Relaxed surfaces of Ag2ZnSnS4 (I-4)

Miller indices refer to the conventional cell with roughly a = 5.8 Å, c = 10.8 Å. A slab's termination, or an adsorbate's site, needn't be the most stable one. Unless it was free, the lattice is the bulk crystal's, which may come from another functional.

A (100) slab (8 Ag, 16 S, 4 Sn and 4 Zn atoms), relaxed in r2SCAN+rVV10:
32
Lattice="5.7943 0 0 0 10.7795 0 0 0 26.0554" pbc="T T F"
S 1.156 4.263 7.035
S 4.33 1.309 7.308
Sn 0.019 2.795 8.423
Ag 2.792 4.581 8.708
Zn 3.11 0.691 9.002
Ag 0.058 8.212 9.764
S 1.225 1.276 9.998
S 3.907 9.502 10.03
S 4.598 4.044 10.196
S 1.66 6.56 10.262
Ag 2.816 2.677 11.328
Zn 0.047 5.431 11.544
Ag 5.623 10.62 11.6
Sn 2.883 8.066 11.718
S 4.498 6.743 12.939
S 1.376 4.096 12.951
S 4.194 1.353 13.116
S 1.521 9.486 13.105
Sn 0.014 2.676 14.338
Zn 2.85 0.041 14.512
Ag 3.069 5.23 14.456
Ag 0.081 8.067 14.727
S 1.237 1.17 15.793
S 4.094 9.433 15.859
S 4.784 4.112 16.026
S 1.672 6.666 16.057
Ag 2.839 2.823 16.291
Zn 5.581 6.081 17.053
Ag 0.105 9.97 17.347
Sn 2.878 8.185 17.633
S 4.362 6.699 18.747
S 1.741 9.653 19.02

A (101) slab (12 Ag, 24 S, 6 Sn and 6 Zn atoms), relaxed in r2SCAN+rVV10 with the first 22 atoms held:
48
Lattice="6.7703 0 0 -1.8112 10.474 0 0 0 29.7111" pbc="T T F"
S 1.936 0.526 11.715
S 4.415 5.763 11.715
Ag 0.906 2.777 12.304
Ag 3.385 8.014 12.304
S 5.282 2.344 13.049
S 0.991 7.581 13.049
Zn 4.291 4.379 13.58
Zn 0 9.616 13.58
S 2.088 3.98 14.208
S 4.568 9.217 14.208
Sn 5.196 0.745 14.856
Sn 0.906 5.982 14.856
S 2.898 0.194 15.346
S 5.378 5.431 15.346
Ag 1.811 2.348 16.131
Ag 4.291 7.585 16.131
S 6.226 1.7 16.819
S 1.936 6.937 16.819
Ag 5.196 3.951 17.407
Ag 0.906 9.188 17.407
S 2.802 3.518 18.153
S -1.488 8.755 18.153
S 0.733 0.925 7.916
S 3.445 6.559 7.942
Ag 2.963 1.571 8.317
S 4.7 3.026 8.922
S 0.101 7.972 8.916
Zn 0.201 2.8 9.039
Zn 2.348 8.127 9.104
Sn 3.444 4.985 9.683
Sn -0.98 9.881 9.863
S 1.159 4.352 10.287
S 3.422 9.667 10.353
Ag 4.17 1.483 10.98
Ag -0.052 6.551 11.016
Zn 6.136 0.313 18.75
Zn 1.925 5.557 18.774
S -0.341 5.212 19.212
S 2.087 10.468 19.252
Sn 5.195 7.15 20.015
Sn 2.786 2.027 20.094
S 0.389 1.585 20.404
S 2.953 6.529 20.557
Ag 1.5 8.58 20.707
Ag 5.494 3.658 20.831
Ag -0.981 10.038 21.535
S -0.487 7.799 22.046
S 3.674 2.76 22.102

A (213) slab (10 Ag, 20 S, 5 Sn and 5 Zn atoms), relaxed in r2SCAN+rVV10 with the first 15 atoms held:
40
Lattice="6.7703 0 0 2.4795 12.717 0 0 0 24.7476" pbc="T T F"
S 5.378 8.755 10.497
Ag 5.196 0.307 10.878
S 8.706 10.726 11.242
Zn 1.811 2.287 11.404
S 2.802 0.21 11.735
Sn 5.196 4.267 11.929
S 6.379 2.173 12.14
Ag 1.811 6.247 12.454
S 2.898 3.959 12.599
Ag 5.196 8.227 12.98
S 6.226 5.929 13.344
Zn 8.581 10.207 13.505
S 2.802 8.13 13.836
Sn 5.196 12.187 14.031
S 6.379 10.094 14.241
Sn 1.007 1.114 7.288
S 7.79 9.714 7.49
S 4.478 11.622 7.794
Zn 6.702 11.667 7.798
S 5.512 0.723 8.361
Ag 4.217 2.669 8.86
S 1.801 2.697 9.132
Ag 7.671 4.931 9.375
S 5.181 4.918 9.559
Sn 7.688 9.112 9.743
Zn 4.277 6.963 9.839
S 2.047 6.97 9.984
Ag 4.255 11.123 10.224
Ag 5.728 1.562 14.472
S 2.829 11.997 14.613
Ag 2.392 3.316 15.071
S 3.597 1.078 15.557
Zn 6.049 5.143 15.61
S 6.94 3.099 15.936
Sn 2.61 7.139 16.105
S 3.776 5.04 16.209
Ag 5.664 8.793 16.223
Ag 3.226 10.487 16.393
S 7.101 6.833 16.8
S 3.662 8.595 17.714

A (213) slab (10 Ag, 20 S, 5 Sn and 5 Zn atoms), relaxed in r2SCAN+rVV10 with the first 15 atoms held:
40
Lattice="6.7703 0 0 2.4795 12.717 0 0 0 24.7476" pbc="T T F"
S 5.378 8.755 10.497
Ag 5.196 0.307 10.878
S 8.706 10.726 11.242
Zn 1.811 2.287 11.404
S 2.802 0.21 11.735
Sn 5.196 4.267 11.929
S 6.379 2.173 12.14
Ag 1.811 6.247 12.454
S 2.898 3.959 12.599
Ag 5.196 8.227 12.98
S 6.226 5.929 13.344
Zn 8.581 10.207 13.505
S 2.802 8.13 13.836
Sn 5.196 12.187 14.031
S 6.379 10.094 14.241
Sn 1.012 1.111 7.282
S 7.792 9.71 7.491
S 4.477 11.615 7.794
Zn 6.702 11.663 7.795
S 5.512 0.719 8.35
Ag 4.223 2.665 8.865
S 1.804 2.69 9.131
Ag 7.677 4.924 9.374
S 5.185 4.918 9.561
Sn 7.689 9.111 9.744
Zn 4.278 6.962 9.839
S 2.047 6.968 9.985
Ag 4.256 11.128 10.223
Ag 5.795 1.593 14.55
S 2.827 12.003 14.61
Ag 2.478 3.282 15.1
S 3.621 1.056 15.559
Zn 6.087 5.172 15.618
S 7.01 3.147 15.966
Sn 2.642 7.152 16.114
S 3.816 5.059 16.227
Ag 5.684 8.816 16.238
Ag 3.239 10.501 16.393
S 7.131 6.865 16.81
S 3.686 8.618 17.723

A (110) slab (12 Ag, 24 S, 6 Sn and 6 Zn atoms), relaxed in r2SCAN+rVV10:
48
Lattice="8.1944 0 0 0 10.7795 0 0 0 26.8495" pbc="T T F"
S 6.067 4.258 7.116
S 2.297 4.036 7.502
Ag 0.039 4.865 7.833
Zn 4.245 5.1 7.996
Sn 6.225 8.522 8.966
S 0.099 1.242 9.138
Ag 6.196 2.736 9.075
S 4.208 6.97 9.24
S 4.117 1.238 9.427
Sn 2.083 2.533 9.404
S 8.056 6.732 9.453
Ag 1.998 7.764 9.881
S 1.98 4.083 11.312
Zn 0.026 5.367 11.341
Ag 4.128 5.479 11.278
S 6.075 9.449 11.317
Zn 4.212 0.037 11.382
Ag 8.101 0.17 11.355
S 6.273 4.07 11.374
S 2.156 9.619 11.537
S 4.181 1.338 13.344
S 0.089 6.724 13.256
Ag 2.039 2.712 13.431
Sn 6.138 2.756 13.388
Ag 6.156 8.101 13.419
S 4.014 6.727 13.505
Sn 2.056 8.146 13.462
S 8.106 1.335 13.593
S 6.039 4.23 15.313
S 2.12 4.06 15.533
Zn 3.983 5.427 15.468
Ag 0.093 5.56 15.495
S 1.921 9.46 15.476
S 6.214 9.473 15.537
Zn 8.169 10.757 15.508
Ag 4.066 0.089 15.572
Ag 6.196 2.374 16.969
S 0.139 1.342 17.397
S 4.078 6.628 17.423
Sn 6.111 7.923 17.446
S 3.986 1.58 17.609
S 8.095 6.631 17.711
Ag 1.998 8.126 17.774
Sn 1.969 3.132 17.884
Zn 3.949 10.489 18.854
Ag 8.155 10.255 19.017
S 5.897 9.426 19.348
S 2.128 9.648 19.734
